Computed properties of Ni2Al3In (Pn-3m)

Ni2Al3In was derived from PdIn2 (Fm-3m; itself a constructed crystal) by replacing Pd by Ni, then replacing 75% of the In by Al in an ordered pattern.

Method
The geometry is from r2SCAN (our DFT code, 500 eV cutoff) under symmetry constraints. Values from the hybrid HSE06 (our DFT code) follow a separate relaxation.

Computing times, on virtual CPUs of a shared AMD EPYC server
Method | k-points | One run
r2SCAN (our DFT code) | 5×5×5 | 29 s on 1 CPU
MS2 (VASP) | 5×5×5 | not given
MS1 (VASP) | 5×5×5 | not given
HSE06 (our DFT code) | 5×5×5 | 94 s on 4 CPUs
HISS (our DFT code) | 5×5×5 | 68 s on 4 CPUs
One run is the wall time to compute the 12-atom cell from scratch, at fixed geometry with those k-points, plus any analysis of its bands, orbitals and charges, which differs between methods.

The properties listed below are for a state with no moment on Ni. HSE06 tends to make a metal's bands too wide and its moments too large, so a GGA is often nearer to measurement. The density of states is a broadened average over interpolated bands, and can be 20% or more from the value at the Fermi level itself.

Structure
The crystal is cubic (Pn-3m). Its primitive cell in JSON:
{"lattice_angstrom": [[0.0, 0.0, 5.7856], [-4.091, 4.091, 0.0], [-4.091, -4.091, 0.0]], "species": ["Ni", "Ni", "Ni", "Ni", "Al", "Al", "Al", "Al", "Al", "Al", "In", "In"], "fractional": [[0.0, 0.0, 0.0], [0.0, 0.5, 0.5], [0.5, 0.0, 0.5], [0.5, 0.5, 0.0], [0.25, 0.25, 0.25], [0.25, 0.75, 0.75], [0.75, 0.25, 0.75], [0.75, 0.75, 0.75], [0.75, 0.25, 0.25], [0.25, 0.75, 0.25], [0.75, 0.75, 0.25], [0.25, 0.25, 0.75]]}

Properties
Property | Method and value
Formation energy (eV/atom) | r2SCAN gives −0.328, HSE06 gives −0.351
Volume per atom (Å³) | r2SCAN gives 16.14, HSE06 gives 16.15
Bulk modulus (GPa) | HSE06 gives 112
Density of states within 0.4 eV of E_F (states/eV per atom) | r2SCAN gives 0.38, HSE06 gives 0.31

It has no band gap in r2SCAN, and the states at the Fermi level are mainly Al p and Ni d. It has none in HSE06 or HISS either. With 7×7×7 k-points in place of 5×5×5, r2SCAN gives a density of states within 0.4 eV of E_F of 0.43 states/eV per atom.

Stability
At 0 K, r2SCAN finds no imaginary vibration at the zone centre. Its r2SCAN energy of mixing from NiIn2 and NiAl2 in the Fm-3m structure is +63 meV/atom.